Relaxed surfaces of AlGaNi2 (P4/mmm)

Miller indices refer to the conventional cell with roughly a = 2.9 Å, c = 5.7 Å. A slab's termination, or an adsorbate's site, needn't be the most stable one. Unless it was free, the lattice is the bulk crystal's, which may come from another functional.

A (102) slab (4 Al, 4 Ga and 8 Ni atoms), relaxed in RPBE:
16
Lattice="2.9378 0 0 0 8.276 0 0 0 20.2086" pbc="T T F"
Ga 0 2.052 6.821
Al 0 6.17 6.956
Ni 1.469 4.104 7.079
Ni 1.469 8.259 7.104
Al 0 4.086 9.031
Ni 1.469 2.046 9.146
Ni 1.469 6.155 9.1
Ga 0 8.257 9.056
Ni 1.469 4.077 11.063
Ni 1.469 8.244 11.108
Al 0 2.037 11.177
Ga 0 6.142 11.152
Ni 1.469 2.02 13.129
Ni 1.469 6.14 13.104
Al 0 8.229 13.252
Ga 0 4.071 13.388

A (102) slab with CH3 added as an adsorbate (8 Al, 1 C, 8 Ga, 3 H and 16 Ni atoms), relaxed in RPBE with the first 16 atoms held:
36
Lattice="5.8756 0 0 0 8.276 0 0 0 20.2086" pbc="T T F"
Ga 0 2.052 5.571
Ga 2.938 2.052 5.571
Al 0 6.17 5.706
Al 2.938 6.17 5.706
Ni 1.469 4.104 5.829
Ni 4.407 4.104 5.829
Ni 1.469 8.259 5.854
Ni 4.407 8.259 5.854
Al 0 4.086 7.781
Al 2.938 4.086 7.781
Ga 0 8.257 7.806
Ga 2.938 8.257 7.806
Ni 1.469 2.046 7.896
Ni 4.407 2.046 7.896
Ni 1.469 6.155 7.85
Ni 4.407 6.155 7.85
Ni 1.481 4.089 9.786
Ni 4.395 4.089 9.786
Ga 2.938 6.175 9.842
Al 2.938 2.029 9.88
Al 0 2.06 9.939
Ga 0 6.145 9.91
Ni 1.401 8.258 9.952
Ni 4.474 8.258 9.952
Ni 1.532 2.068 11.831
Ni 4.343 2.068 11.831
Ni 1.533 6.121 11.796
Ni 4.342 6.121 11.796
Al 2.938 8.239 11.942
Ga 0 4.087 12.091
Ga 2.938 4.091 12.173
Al 0 8.249 12.297
C 0 8.239 14.341
H 0.891 0.482 14.725
H 4.985 0.482 14.725
H 0 7.207 14.718

A (102) slab with CH3 added as an adsorbate (8 Al, 1 C, 8 Ga, 3 H and 16 Ni atoms), relaxed in RPBE with the first 16 atoms held:
36
Lattice="5.8756 0 0 0 8.276 0 0 0 20.2086" pbc="T T F"
Ga 0 2.052 5.571
Ga 2.938 2.052 5.571
Al 0 6.17 5.706
Al 2.938 6.17 5.706
Ni 1.469 4.104 5.829
Ni 4.407 4.104 5.829
Ni 1.469 8.259 5.854
Ni 4.407 8.259 5.854
Al 0 4.086 7.781
Al 2.938 4.086 7.781
Ga 0 8.257 7.806
Ga 2.938 8.257 7.806
Ni 1.469 2.046 7.896
Ni 4.407 2.046 7.896
Ni 1.469 6.155 7.85
Ni 4.407 6.155 7.85
Ni 1.484 4.013 9.834
Ni 4.392 4.013 9.834
Al 0 1.993 9.924
Ga 0 6.083 9.876
Ga 2.938 6.097 9.857
Ni 1.444 8.206 9.873
Ni 4.432 8.206 9.873
Al 2.938 1.982 9.986
Ni 1.505 6.074 11.818
Ni 4.37 6.074 11.818
Al 2.938 8.146 11.928
Ni 1.411 1.945 11.963
Ni 4.465 1.945 11.963
Ga 0 4.095 12.024
Al 0 8.094 12
Ga 2.938 3.99 12.151
C 0 1.183 13.714
H 0.89 1.745 14.059
H 4.986 1.745 14.059
H 0 0.235 14.282
